Relaxed point defects in Na2PSe3 (P21/c)

Each is one defect in a periodic cell, named by the atoms that it adds and removes. Nearby atoms may have rearranged, and its site needn't be the most stable one. Unless it was free, the lattice is the bulk crystal's, which may come from another functional.

Na in place of one P atom (Na25P11Se36, charge +2), loosely relaxed in r2SCAN+rVV10:
72
Lattice="9.7173 0 -6.7111 0 -12.8404 0 -11.6669 0 -6.9636" pbc="T T T"
Na -2.227 -4.622 -13.341
P -2.562 -0.58 -12.997
Se -0.299 -10.601 -12.627
Se -4.143 -8.149 -12.085
Se -4.314 -12.657 -11.876
Se -0.994 -6.5 -11.58
Se -4.515 -4.327 -11.471
Se -1.055 -1.402 -11.431
Na -2.615 -10.488 -11.103
P -2.795 -7.281 -10.607
Na -6.511 -8.491 -10.4
Na 0.582 -8.455 -10.186
Na -3.562 -2.109 -9.925
Na 3.672 -2.143 -9.85
P 3.322 -5.584 -9.7
P -3.918 -5.492 -9.717
Na -0.003 -4.514 -9.746
Se -1.407 -0.02 -9.538
Se -2.301 -8.656 -8.939
Se 5.332 -8.456 -8.861
Na -4.073 -11.873 -8.748
Se -5.661 -6.279 -8.656
Se 1.708 -6.406 -8.462
Se 4.777 -4.494 -8.481
Se 2.079 -10.873 -8.342
Se -2.542 -4.469 -8.334
Se -5.812 -1.291 -8.221
Se 5.044 -0.043 -8.191
Se 1.464 -2.188 -8.035
Na -7.544 -11.273 -7.354
Na -11.316 -8.325 -7.178
Na -1.252 -1.749 -7.182
P 3.294 -12.173 -7.131
Na -0.451 -10.791 -6.998
Na 3.052 -8.38 -6.988
Na -4.51 -8.349 -7.03
Na 6.396 -10.673 -6.784
Na -8.461 -1.887 -6.785
Na -4.997 -4.359 -6.557
Na 2.451 -4.424 -6.443
Na 5.96 -2.03 -6.313
P 2.068 -1.047 -6.289
Se -3.204 -10.894 -6.097
P -5.279 -1.352 -6.031
Se -3.306 -0.382 -5.526
Se 3.781 -10.767 -5.305
Se 0.347 -0.159 -5.281
Se 0.527 -8.302 -5.203
Se -3.646 -6.515 -5.082
Se -6.875 -0.153 -5.064
Se -6.685 -8.518 -5.047
Se 3.638 -6.505 -4.891
Se 3.447 -2.002 -4.905
Se -7.246 -4.462 -4.671
Se 0.037 -4.361 -4.652
P -5.252 -7.369 -3.847
P 1.91 -7.311 -3.812
Na -5.312 -10.872 -3.734
Na -1.908 -8.451 -3.699
Na 1.324 -10.739 -3.59
Se 4.9 -11.684 -3.421
Na -2.532 -4.567 -3.317
Na 4.482 -4.336 -3.194
Na 0.96 -2.135 -3.09
P 0.747 -5.535 -2.947
Se 2.544 -8.508 -2.107
Se -0.948 -6.384 -1.839
Se 2.084 -12.81 -1.646
Se -0.938 -10.796 -1.619
Se 2.124 -4.519 -1.566
Se -1.069 -2.089 -0.808
P 0.578 -11.82 -0.425

Na in place of one P atom (Na25P11Se36, charge -2), loosely relaxed in r2SCAN+rVV10:
72
Lattice="9.7173 0 -6.7111 0 -12.8404 0 -11.6669 0 -6.9636" pbc="T T T"
Na -1.979 -4.306 -13.432
P -2.532 -0.899 -13.176
Se -0.693 -10.855 -12.322
Se -0.837 -6.554 -11.967
Se -4.223 -0.125 -12.016
Se -1.109 -1.932 -11.853
Se -4.44 -4.505 -11.76
P -2.569 -7.387 -10.906
Na -3.52 -10.697 -10.354
Na 0.757 -8.439 -10.422
Na -0.039 -4.469 -10.136
Na -3.631 -2.287 -10.095
P -3.745 -5.635 -9.999
Na 3.714 -2.077 -10.042
P 3.22 -5.51 -9.669
Se -1.878 -8.568 -9.182
Se -5.88 -10.319 -8.943
Se -5.386 -6.546 -8.914
Se 1.763 -10.882 -8.61
Se 5.119 -8.285 -8.625
Se 1.518 -6.337 -8.564
Se -2.418 -4.585 -8.623
Se 4.849 -12.77 -8.397
Se 4.551 -4.377 -8.34
Se -6.037 -2.489 -8.167
Se 1.251 -1.946 -8.186
Se -3.151 -0.456 -8.04
P 3.156 -11.923 -7.28
Na -0.816 -11 -7.134
Na -7.802 -10.93 -7.11
Na 2.661 -8.512 -6.967
Na -3.955 -8.337 -7.032
Na -4.47 -11.199 -6.892
Na 6.503 -10.878 -6.88
P -4.735 -1.373 -6.761
Na -4.977 -4.747 -6.696
Na -1.238 -2.02 -6.624
Na 5.81 -1.974 -6.578
Na -8.336 -1.803 -6.59
Na 2.125 -4.276 -6.543
P 1.994 -0.853 -6.427
Se -6.174 -0.115 -5.553
Se 3.899 -10.862 -5.512
Se 7.704 -8.343 -5.328
Se -3.68 -2.556 -5.251
Se 0.332 0 -5.286
Se -2.622 -10.287 -5.201
Se -6.483 -8.388 -5.142
Se 3.467 -6.365 -5.111
Se 3.355 -1.949 -5.112
Se 0.385 -8.296 -5.034
Se -3.583 -6.353 -4.805
Se -7.199 -4.412 -4.729
Se -0.168 -4.296 -4.633
P 1.85 -7.198 -3.862
Na 5.14 -8.393 -3.841
Na -5.003 -10.673 -3.723
P -5.245 -7.264 -3.737
Na 1.57 -10.684 -3.616
Na -1.969 -8.322 -3.385
Na 4.676 -4.552 -3.283
Na 0.99 -1.982 -3.2
P 0.746 -5.422 -2.977
Na -2.612 -4.396 -2.968
Se 2.703 -8.278 -2.179
Se -0.826 -10.992 -1.768
Se 2.202 -4.297 -1.78
Se -0.834 -6.266 -1.703
Se 2.223 -12.806 -1.54
Se -1.292 -2.055 -1.226
P 0.56 -11.972 -0.388
Na 0.405 -8.558 -0.367

Na in place of one P atom (Na25P11Se36, charge -4), relaxed in r2SCAN+rVV10:
72
Lattice="9.7173 0 -6.7111 0 -12.8404 0 -11.6669 0 -6.9636" pbc="T T T"
Se -0.722 -10.82 -12.471
Se -1.185 -2.045 -12.098
Se -0.94 -6.437 -11.89
Se -4.541 -4.251 -11.564
P -2.682 -7.238 -10.808
Na -3.224 -10.812 -10.46
Na -6.472 -8.416 -10.531
Na 0.561 -8.396 -10.272
Na -7.08 -4.323 -10.056
Na -0.023 -4.369 -10.016
P -3.82 -5.471 -9.885
Na 3.763 -2.122 -9.895
Na -3.536 -1.864 -9.854
P 3.263 -5.573 -9.636
Se -2.066 -8.441 -9.095
Se -1.765 -12.753 -9.005
Se -5.779 -10.532 -8.998
Se -5.459 -6.364 -8.763
Se 5.205 -8.378 -8.702
Se 1.945 -10.828 -8.487
Se 1.575 -6.338 -8.46
Se -2.442 -4.449 -8.538
Se 4.951 -12.773 -8.354
Se 4.703 -4.537 -8.336
Se -6.037 -2.35 -8.061
Se 1.417 -2.001 -8.029
Na -3.812 -11.734 -7.536
P 3.303 -11.913 -7.187
Na -0.691 -10.947 -7.183
Na -7.637 -11.109 -7.078
Na -4.404 -8.685 -7.119
Na 6.573 -10.791 -6.937
Na 2.879 -8.509 -6.898
Na -1.466 -1.467 -6.781
Na -8.453 -1.937 -6.727
Na -4.853 -4.461 -6.611
Na 5.815 -2.033 -6.601
Na 9.406 -4.362 -6.54
Na 2.34 -4.261 -6.47
P -5.1 -1.01 -6.454
P 9.097 -0.927 -6.38
P 2.116 -0.842 -6.331
Se 4.093 -10.877 -5.401
Se -2.767 -10.426 -5.367
Se 7.589 -8.149 -5.263
Se 0.464 -12.779 -5.217
Se 7.441 -0.099 -5.221
Se 0.519 -8.353 -5.075
Se -3.711 -2.25 -5.114
Se -6.797 -0.268 -5.145
Se -6.692 -8.476 -5.006
Se -3.708 -6.517 -4.997
Se 3.475 -1.914 -4.961
Se 3.563 -6.37 -4.948
Se -0.078 -4.332 -4.749
Se -7.158 -4.422 -4.644
Na -5.142 -10.912 -3.911
P -5.288 -7.358 -3.76
P 1.884 -7.221 -3.81
Na 1.731 -10.688 -3.597
Na -1.988 -8.472 -3.646
Na -2.683 -4.382 -3.367
Na 0.956 -2.02 -3.226
P 0.679 -5.459 -3.029
Se 2.624 -8.287 -2.065
Se -0.82 -10.969 -1.908
Se -0.984 -6.315 -1.88
Se 2.047 -4.361 -1.719
Se 2.227 -12.82 -1.625
Se -1.402 -2.046 -1.409
P 0.546 -11.971 -0.512
Na 0.252 -8.497 -0.335

Na in place of one P atom (Na25P11Se36, charge +3, atomic moments summing to 0.6 μB), loosely relaxed in r2SCAN+rVV10:
72
Lattice="9.7173 0 -6.7111 0 -12.8404 0 -11.6669 0 -6.9636" pbc="T T T"
Na -2.264 -4.674 -13.33
P -2.5 -0.573 -13.011
Se -0.255 -10.597 -12.628
Se -4.157 -8.157 -12.099
Se -4.327 -12.703 -11.924
Se -1.003 -6.532 -11.555
Se -4.523 -4.341 -11.468
Se -1.066 -1.437 -11.424
Na -2.608 -10.488 -11.157
P -2.816 -7.305 -10.601
Na -6.507 -8.418 -10.402
Na 0.564 -8.46 -10.147
Na -3.562 -2.141 -9.921
Na 3.653 -2.15 -9.849
P 3.309 -5.582 -9.683
P -3.928 -5.503 -9.708
Na -0.023 -4.515 -9.748
Se -1.364 -0.011 -9.596
Se -2.356 -8.715 -8.943
Se 5.33 -8.445 -8.841
Na -3.953 -11.831 -8.643
Se -5.676 -6.265 -8.635
Se 1.687 -6.391 -8.452
Se 4.774 -4.492 -8.472
Se 2.063 -10.857 -8.343
Se -2.558 -4.483 -8.32
Se -5.79 -1.162 -8.281
Se 5.026 -0.038 -8.2
Se 1.452 -2.176 -8.024
Na -7.502 -11.28 -7.281
P 3.267 -12.181 -7.161
Na -11.303 -8.317 -7.176
Na -1.248 -1.741 -7.173
Na -4.526 -8.328 -7.01
Na 3.049 -8.344 -6.999
Na -0.444 -10.693 -6.933
Na 6.42 -10.641 -6.851
Na -8.433 -1.943 -6.794
Na -4.99 -4.398 -6.526
Na 2.442 -4.399 -6.449
Na 5.921 -2.124 -6.369
P 2.045 -1.03 -6.282
P -5.282 -1.316 -6.082
Se -3.197 -10.871 -6.023
Se -3.306 -0.369 -5.525
Se 3.785 -10.79 -5.301
Se 0.339 -0.127 -5.271
Se 0.551 -8.315 -5.198
Se -3.655 -6.537 -5.063
Se -6.887 -0.18 -5.058
Se -6.702 -8.532 -5.025
Se 3.642 -6.479 -4.904
Se 3.429 -1.96 -4.888
Se -7.248 -4.456 -4.656
Se 0.03 -4.389 -4.677
P -5.27 -7.375 -3.831
P 1.928 -7.297 -3.816
Na -5.337 -10.863 -3.732
Na -1.924 -8.469 -3.715
Na 1.318 -10.705 -3.577
Se 4.904 -11.776 -3.469
Na -2.54 -4.589 -3.32
Na 4.475 -4.324 -3.19
Na 0.936 -2.134 -3.129
P 0.725 -5.546 -2.955
Se 2.562 -8.493 -2.105
Se -0.959 -6.413 -1.85
Se 2.137 -12.831 -1.66
Se -0.885 -10.814 -1.654
Se 2.083 -4.5 -1.578
Se -1.017 -2.091 -0.799
P 0.637 -11.798 -0.441

Na in place of one P atom (Na25P11Se36, charge +1, atomic moments summing to 0.6 μB), loosely relaxed in r2SCAN+rVV10:
72
Lattice="9.7173 0 -6.7111 0 -12.8404 0 -11.6669 0 -6.9636" pbc="T T T"
Na -2.203 -4.557 -13.388
P -2.605 -0.452 -12.974
Se -0.294 -10.563 -12.593
Se -4.091 -8.177 -12.118
Se -0.976 -6.472 -11.631
Se -4.497 -4.326 -11.514
Se -1.103 -1.415 -11.469
Se -4.66 -12.464 -11.384
Na -2.623 -10.561 -11.008
P -2.76 -7.279 -10.649
Na -6.509 -8.615 -10.506
Na 0.581 -8.483 -10.197
Na -3.568 -2.103 -9.962
Se -6.515 -11.738 -9.93
P -3.906 -5.506 -9.766
Na 0 -4.48 -9.789
Na 3.691 -2.169 -9.773
P 3.326 -5.599 -9.72
Se -1.373 -0.091 -9.517
Se -2.239 -8.595 -8.947
Se 5.231 -8.498 -8.905
Se -5.659 -6.328 -8.747
Se 1.843 -11.028 -8.642
Na -4.008 -12.066 -8.46
Se 1.692 -6.396 -8.496
Se 4.8 -4.547 -8.493
Se -2.537 -4.501 -8.365
Se 4.967 -12.799 -8.276
Se 1.454 -2.212 -8.037
Se -5.744 -1.663 -8.041
P -11.005 -11.834 -7.385
P 3.188 -12.024 -7.253
Na -11.315 -8.341 -7.2
Na -1.244 -1.777 -7.152
Na -7.447 -11.174 -7.129
Na 2.892 -8.529 -7.072
Na -4.511 -8.371 -7.11
Na -0.433 -10.692 -6.918
Na -8.509 -1.859 -6.771
Na 6.415 -10.801 -6.708
Na -5.032 -4.429 -6.632
Na 2.489 -4.397 -6.466
P 2.073 -0.972 -6.352
Na 6.02 -1.711 -6.234
Se -3.19 -10.838 -5.956
P -5.216 -1.417 -5.879
Se 3.699 -10.781 -5.513
Se -3.259 -0.369 -5.457
Se 0.329 -0.146 -5.309
Se 0.437 -8.259 -5.206
Se -6.731 -8.473 -5.137
Se -3.644 -6.546 -5.111
Se 3.623 -6.561 -4.988
Se 3.465 -1.903 -4.951
Se -6.877 -0.231 -5.014
Se -7.216 -4.441 -4.68
Se 0.072 -4.309 -4.663
P -5.279 -7.386 -3.9
P 1.901 -7.311 -3.863
Na -5.391 -10.867 -3.764
Na 1.359 -10.748 -3.658
Na -1.953 -8.502 -3.639
Na -2.524 -4.559 -3.368
Na 4.485 -4.373 -3.306
Na 1.017 -2.037 -3.089
P 0.762 -5.519 -2.977
Se 2.556 -8.504 -2.166
Se -0.934 -6.356 -1.857
Se 2.243 -12.702 -1.659
Se -0.885 -10.805 -1.598
Se 2.165 -4.515 -1.616
Se -1.047 -1.988 -0.82

Na in place of one P atom (Na25P11Se36, charge -3, atomic moments summing to 0.6 μB), loosely relaxed in r2SCAN+rVV10:
72
Lattice="9.7173 0 -6.7111 0 -12.8404 0 -11.6669 0 -6.9636" pbc="T T T"
Na -2.056 -4.341 -13.437
P -2.537 -0.919 -13.245
Se -0.76 -10.835 -12.35
Se -4.02 -8.367 -12.197
Se -0.893 -6.586 -11.944
Se -1.114 -1.971 -11.946
Se -4.472 -4.514 -11.709
P -2.611 -7.408 -10.837
Na 0.715 -8.434 -10.35
Na -3.455 -10.934 -10.188
Na -7.003 -4.48 -10.164
Na -0.017 -4.448 -10.189
Na -3.627 -2.24 -10.064
Na 3.766 -2.034 -10.052
P -3.766 -5.638 -9.949
P 3.262 -5.487 -9.702
Se -1.92 -8.574 -9.113
Se -5.857 -10.31 -8.851
Se -5.417 -6.482 -8.815
Se 5.11 -8.288 -8.663
Se 1.559 -6.28 -8.564
Se -2.384 -4.591 -8.628
Se 1.719 -10.868 -8.521
Se 4.842 -12.706 -8.375
Se 4.648 -4.401 -8.385
Se -2.707 -0.314 -8.341
Se -6.007 -2.452 -8.156
Se 1.351 -1.998 -8.126
P 3.151 -11.899 -7.232
Na -0.957 -11.201 -7.188
Na -4.132 -8.469 -7.068
Na -7.778 -10.954 -7.035
Na 2.682 -8.492 -6.958
Na -4.375 -11.402 -6.922
Na 6.496 -10.847 -6.848
Na -4.839 -4.599 -6.694
Na -1.24 -1.989 -6.704
Na 5.814 -1.983 -6.678
P -4.779 -1.227 -6.732
Na -8.325 -1.777 -6.642
Na 2.276 -4.277 -6.514
P 2.031 -0.862 -6.381
Se 3.897 -10.824 -5.469
Se -6.378 -0.101 -5.417
Se -2.645 -10.295 -5.201
Se -3.633 -2.429 -5.236
Se 0.356 -0.027 -5.248
Se -6.557 -8.384 -5.131
Se 0.393 -8.292 -5.061
Se 3.438 -1.915 -5.063
Se 7.429 -0.157 -5.136
Se 3.52 -6.395 -5.02
Se -3.602 -6.409 -4.9
Se -7.142 -4.378 -4.755
Se -0.083 -4.282 -4.679
Na -5.084 -10.706 -3.779
P -5.259 -7.267 -3.774
P 1.845 -7.218 -3.842
Na 5.147 -8.415 -3.673
Na 1.513 -10.678 -3.643
Na -1.995 -8.347 -3.456
Na -2.612 -4.356 -3.194
Na 1.027 -1.994 -3.186
P 0.736 -5.429 -2.994
Se 2.627 -8.318 -2.139
Se -0.872 -10.984 -1.814
Se -0.903 -6.247 -1.779
Se 2.171 -4.334 -1.745
Se 2.216 -12.754 -1.58
Se -1.29 -2.077 -1.302
P 0.533 -11.956 -0.429
Na 0.282 -8.548 -0.356

Na in place of one Se atom (Na25P12Se35, charge +3), relaxed in r2SCAN+rVV10:
72
Lattice="9.7173 0 -6.7111 0 -12.8404 0 -11.6669 0 -6.9636" pbc="T T T"
Na -2.181 -4.365 -13.415
P -2.456 -0.893 -13.135
Se -0.445 -10.841 -12.377
Se -4.061 -8.396 -11.968
Se -0.928 -1.998 -11.954
Se -1.009 -6.504 -11.87
Se -3.98 -0.094 -11.766
Se -4.521 -4.433 -11.537
P -2.647 -7.321 -10.682
Na -2.824 -10.596 -10.606
Na 0.694 -8.323 -10.465
Na 0.489 -0.009 -10.338
Na 0.007 -4.476 -10.133
Na -3.297 -2.302 -10.062
P -3.824 -5.573 -9.802
Na 3.774 -2.193 -9.799
P 3.292 -5.531 -9.722
Se -1.862 -8.444 -8.954
Se -5.205 -10.944 -8.672
Se 5.158 -8.37 -8.74
Se -5.502 -6.388 -8.66
Se 1.716 -10.845 -8.632
Se 1.572 -6.33 -8.635
Se -2.377 -4.571 -8.484
Se 4.783 -12.76 -8.301
Se 4.661 -4.518 -8.342
Se 1.22 -1.997 -8.265
Se -5.702 -2.139 -8.228
Na -7.896 -10.65 -7.573
P -11.076 -11.966 -7.351
P 3.057 -11.935 -7.236
Na 2.728 -8.455 -7.068
Na -4.186 -8.416 -7.089
Na -8.458 -2.14 -7.136
Na -0.568 -10.446 -6.946
P -4.652 -11.772 -6.79
Na -1.215 -2.412 -6.663
Na 6.391 -10.949 -6.623
Na -4.774 -4.512 -6.564
Na 2.197 -4.341 -6.58
P -4.963 -1.097 -6.518
P 1.845 -0.851 -6.465
Na 5.771 -1.843 -6.311
Se -6.566 -12.583 -5.545
Se -3.178 -10.894 -5.531
Se 3.657 -10.79 -5.491
Se 0.058 -0.058 -5.478
Se -6.563 -8.466 -5.169
Se 0.279 -8.29 -5.13
Se 3.413 -6.494 -5.082
Se -3.635 -1.979 -5.102
Se 3.134 -1.92 -5.083
Se -3.538 -6.549 -4.972
Se -0.181 -4.427 -4.688
Se -7.09 -4.331 -4.741
P 1.774 -7.292 -3.879
P -5.238 -7.324 -3.835
Na 1.264 -10.764 -3.691
Na 5.097 -8.267 -3.604
Na -5.455 -10.646 -3.503
Na -1.991 -8.393 -3.357
Na 4.515 -4.603 -3.27
Na 0.771 -2.033 -3.222
Na -2.654 -4.562 -3.135
P 0.644 -5.518 -2.974
Se 2.516 -8.448 -2.177
Se 2.087 -4.415 -1.762
Se 2.142 -12.775 -1.701
Se -0.944 -6.327 -1.714
Se -0.915 -10.885 -1.52
Se -1.397 -2.001 -1.097
Na 0.279 -8.477 -0.21

Na in place of one Se atom (Na25P12Se35, charge -1), loosely relaxed in r2SCAN+rVV10:
72
Lattice="9.7173 0 -6.7111 0 -12.8404 0 -11.6669 0 -6.9636" pbc="T T T"
Na -2.35 -4.285 -13.34
P -2.429 -0.769 -13.127
Se -0.538 -10.706 -12.333
Se -4.18 -8.336 -12.042
Se -4.044 -12.745 -11.944
Se -1.184 -6.394 -11.889
Se -1.028 -1.816 -11.776
Se -4.753 -4.231 -11.546
Na 0.71 -8.095 -10.774
P -2.796 -7.288 -10.619
Na -2.738 -10.5 -10.373
Na -0.045 -4.395 -10.208
Na -3.576 -2.072 -9.998
P -3.925 -5.497 -9.927
P 3.308 -5.434 -9.858
Na 3.688 -1.994 -9.879
Na 0.237 -12.239 -9.834
Se 4.92 -8.421 -8.926
Se -0.378 -9.604 -8.827
Se 1.611 -6.235 -8.752
Se -5.114 -10.756 -8.594
Se -5.482 -6.386 -8.65
Se -2.46 -4.469 -8.606
Se -9.336 -12.731 -8.486
Se 4.707 -4.434 -8.497
Se 4.795 -12.623 -8.343
Se -2.309 -0.136 -8.303
Se -5.869 -1.96 -8.116
Se 1.278 -1.915 -8.119
Na -3.087 -8.325 -7.587
P -10.997 -11.878 -7.344
Na 2.165 -8.726 -7.306
P -3.895 -11.931 -7.227
P 3.007 -11.856 -7.231
Na -7.652 -10.73 -7.145
Na 6.425 -10.74 -6.735
Na -4.753 -4.338 -6.678
Na -8.405 -2 -6.715
Na -0.611 -11.102 -6.639
Na 2.335 -4.372 -6.619
Na 5.939 -1.716 -6.552
Na -1.248 -2.127 -6.54
P -5.122 -0.838 -6.396
P 2.113 -0.878 -6.318
Se -3.187 -10.786 -5.508
Se 3.769 -10.683 -5.499
Se -6.571 -8.273 -5.439
Se -6.816 -12.811 -5.284
Se 3.351 -6.629 -5.066
Se -3.523 -6.48 -5.063
Se 3.506 -2.093 -5.126
Se -3.744 -1.901 -5.072
Se 0.25 -8.401 -5.012
Se 0.439 -0.253 -5.03
Se -7.101 -4.243 -4.854
Se 0.008 -4.342 -4.635
P -5.29 -7.256 -4.017
Na -5.512 -10.705 -3.799
P 1.743 -7.363 -3.792
Na 1.532 -10.775 -3.598
Na 5.09 -8.393 -3.539
Na -2.113 -8.391 -3.388
Na -2.61 -4.395 -3.323
Na 4.417 -4.657 -3.234
Na 1.214 -2.144 -3.036
P 0.66 -5.541 -2.912
Se 2.513 -8.442 -2.045
Se -1.045 -6.268 -1.754
Se -0.8 -10.886 -1.658
Se 2.092 -4.556 -1.573
Se -1.182 -1.939 -1.161
Na 0.152 -8.435 -0.167

Na in place of one Se atom (Na25P12Se35, charge -3), relaxed in r2SCAN+rVV10:
72
Lattice="9.7173 0 -6.7111 0 -12.8404 0 -11.6669 0 -6.9636" pbc="T T T"
P -2.411 -0.995 -13.297
Se -0.801 -10.733 -12.531
Se -4.061 -0.11 -12.06
Se -1.28 -6.534 -11.813
Se -4.758 -4.152 -11.52
Se -0.702 -1.93 -11.029
Na -3.28 -10.567 -10.692
P -3.001 -7.355 -10.624
Na -6.593 -8.476 -10.325
Na 0.513 -8.264 -10.35
Na -0.083 -4.584 -10.069
Na -0.079 -12.195 -9.984
Na -3.466 -2.049 -9.972
P -4.034 -5.502 -9.917
Na 3.389 -2.061 -9.903
P 3.302 -5.542 -9.796
Se -1.275 -9.818 -8.95
Se 5.257 -8.38 -8.868
Se 0.596 -2.012 -8.892
Se -5.669 -6.304 -8.668
Se -5.309 -10.827 -8.531
Se 1.701 -6.35 -8.538
Se -2.572 -4.575 -8.537
Se 4.678 -4.385 -8.536
Se 4.892 -0.022 -8.29
Se 1.835 -10.898 -8.201
Se -5.918 -1.907 -8.112
Na -3.562 -8.512 -7.589
P -3.814 -11.987 -7.31
Na -7.788 -10.85 -7.061
P 3.274 -12.069 -7.018
Na 2.961 -8.519 -6.951
Na -1.411 -1.717 -6.872
Na 6.544 -10.916 -6.842
Na -4.86 -4.296 -6.666
Na 2.373 -4.198 -6.573
Na -0.595 -10.833 -6.548
Na 5.906 -1.968 -6.456
Na -8.568 -1.865 -6.512
Na 9.257 -4.352 -6.413
P -5.145 -0.744 -6.406
P 2.15 -1.074 -6.327
Se -3.295 -10.837 -5.458
Se 4.058 -10.848 -5.341
Se -6.823 -12.83 -5.182
Se 0.458 -8.298 -5.217
Se 7.25 -8.212 -5.202
Se -3.643 -6.526 -5.15
Se -3.753 -1.919 -5.155
Se 0.409 -0.227 -5.186
Se -6.709 -8.45 -5.106
Se 3.506 -6.462 -4.904
Se -7.174 -4.509 -4.845
Se 3.566 -1.957 -4.827
Se 0.003 -4.345 -4.716
P -5.269 -7.342 -3.921
P 1.803 -7.285 -3.817
Na 1.578 -10.836 -3.696
Na -1.993 -8.493 -3.717
Na -5.579 -10.769 -3.543
Na -2.648 -4.339 -3.432
Na 4.389 -4.327 -3.151
Na 1.032 -2.093 -3.098
P 0.631 -5.514 -2.971
Se 2.413 -8.464 -2.079
Se -0.898 -10.92 -1.907
Se -1.104 -6.321 -1.914
Se 2.255 -12.78 -1.602
Se 1.991 -4.511 -1.576
Se -1.399 -2.035 -1.379
P 0.482 -11.988 -0.553
Na -0.015 -8.451 -0.243

Na in place of one Se atom (Na25P12Se35, charge +2, atomic moments summing to 0.6 μB), loosely relaxed in r2SCAN+rVV10:
72
Lattice="9.7173 0 -6.7111 0 -12.8404 0 -11.6669 0 -6.9636" pbc="T T T"
Na -2.239 -4.381 -13.452
P -2.51 -0.902 -13.149
Se -0.519 -10.86 -12.342
Se -4.099 -8.325 -11.975
Se -1.035 -2.037 -11.953
Se -1.017 -6.479 -11.9
Se -4.043 -0.074 -11.807
Se -4.542 -4.402 -11.53
P -2.653 -7.285 -10.698
Na -2.874 -10.564 -10.626
Na 0.705 -8.323 -10.517
Na -6.526 -8.334 -10.377
Na 0.405 -0.102 -10.283
Na 0.027 -4.504 -10.124
Na -3.388 -2.238 -10.019
Na 3.735 -2.183 -9.879
P 3.303 -5.562 -9.751
P -3.812 -5.527 -9.799
Se -1.85 -8.422 -8.992
Se 5.154 -8.493 -8.878
Se -5.149 -10.913 -8.753
Se 1.742 -10.884 -8.682
Se 1.604 -6.374 -8.633
Se -5.461 -6.32 -8.607
Se -2.35 -4.518 -8.502
Se 4.674 -4.536 -8.382
Se 4.801 -12.779 -8.326
Se 1.208 -2.058 -8.211
Se -5.697 -1.94 -8.195
P -11.104 -11.977 -7.342
P 3.08 -11.956 -7.267
Na -7.734 -10.948 -7.238
Na 2.817 -8.453 -7.073
Na -4.114 -8.386 -7.101
Na -0.441 -10.4 -6.974
Na -8.418 -2.119 -7.013
P -4.645 -11.54 -6.754
Na 6.38 -10.926 -6.666
Na 2.256 -4.392 -6.56
Na -4.746 -4.326 -6.57
Na -1.273 -2.322 -6.634
P 1.873 -0.869 -6.46
P -5.148 -0.891 -6.374
Na 5.753 -1.861 -6.34
Se -2.938 -10.868 -5.628
Se 3.67 -10.795 -5.526
Se 0.114 -0.033 -5.464
Se -6.559 -8.411 -5.273
Se -6.939 -0.243 -5.254
Se 0.348 -8.297 -5.141
Se 3.166 -1.928 -5.07
Se -3.659 -1.834 -5.107
Se -3.548 -6.474 -5.003
Se 3.493 -6.53 -5.003
Se -7.103 -4.385 -4.759
Se -0.123 -4.439 -4.714
P -5.233 -7.329 -3.898
P 1.818 -7.32 -3.842
Na -5.532 -10.793 -3.743
Na 1.309 -10.784 -3.663
Na -2.011 -8.418 -3.507
Na 4.521 -4.551 -3.203
Na -2.634 -4.475 -3.187
Na 0.791 -2.042 -3.208
P 0.656 -5.539 -2.983
Se 2.509 -8.507 -2.142
Se -0.972 -6.357 -1.779
Se 2.138 -12.789 -1.655
Se 2.058 -4.426 -1.73
Se -0.916 -10.886 -1.54
Se -1.436 -1.997 -1.135
Na 0.248 -8.479 -0.219

P in place of one Na atom (Na23P13Se36, charge +2), relaxed in r2SCAN+rVV10:
72
Lattice="9.7173 0 -6.7111 0 -12.8404 0 -11.6669 0 -6.9636" pbc="T T T"
Na -2.176 -4.191 -13.425
P -2.564 -0.735 -13.238
Se -0.654 -10.473 -12.46
Se -3.87 -8.343 -12.333
Se -0.881 -6.6 -12.068
Se -1.109 -1.709 -11.937
Se -4.563 -4.424 -11.722
P -2.569 -7.302 -10.835
Na -2.994 -10.779 -10.531
Na -6.373 -8.604 -10.49
Na 0.725 -8.434 -10.268
Na 0.093 -4.418 -10.209
Na -3.548 -2.063 -10.097
P -3.779 -5.534 -10.015
Na 3.653 -2.088 -9.926
P 3.311 -5.517 -9.737
Se -1.958 -8.458 -9.107
Se 5.151 -8.465 -8.901
Se -5.396 -6.415 -8.839
Se -5.403 -10.923 -8.677
Se -2.361 -4.48 -8.742
Se 1.61 -6.299 -8.592
Se -2.318 -12.757 -8.529
Se 1.697 -10.937 -8.495
Se 4.791 -12.754 -8.385
Se 4.704 -4.528 -8.365
Se -5.864 -2.05 -8.213
Se 1.326 -2.113 -8.027
P -3.984 -11.96 -7.357
P -11.075 -11.805 -7.364
P 3.122 -11.976 -7.199
Na -4.294 -8.5 -7.133
Na -7.692 -10.8 -6.99
Na 2.795 -8.501 -7.032
Na -0.682 -10.983 -6.927
Na 6.326 -10.837 -6.938
Na -1.299 -1.968 -6.797
Na -8.426 -1.916 -6.829
Na -4.752 -4.375 -6.723
Na 5.827 -1.964 -6.651
P -5.125 -0.912 -6.487
Na 2.352 -4.414 -6.444
P 2.013 -0.942 -6.318
Se -3.281 -10.813 -5.628
Se 3.838 -10.819 -5.471
Se -6.779 -0.111 -5.296
Se -6.687 -8.323 -5.233
Se -3.685 -1.948 -5.209
Se 0.316 -0.181 -5.156
Se 7.409 -12.815 -5.143
Se 0.417 -8.376 -5.073
Se -3.602 -6.486 -5.067
Se 3.455 -1.955 -5.008
Se 3.539 -6.662 -4.793
Se -7.055 -4.364 -4.772
Se -0.091 -4.445 -4.465
P -5.277 -7.303 -3.908
Na -5.633 -10.761 -3.733
Na 1.492 -10.767 -3.718
Na -2.077 -8.449 -3.692
P 1.791 -7.382 -3.718
Na -2.744 -4.372 -3.322
Na 4.552 -4.445 -3.195
Na 1.141 -2.106 -3.099
P 0.729 -5.605 -2.831
Se 2.368 -8.454 -1.844
Se -0.937 -6.574 -1.657
Se 2.212 -12.595 -1.595
Se -0.825 -10.458 -1.549
Se 2.136 -4.575 -1.528
Se -1.247 -1.815 -1.349
P 0.166 -8.467 -0.275
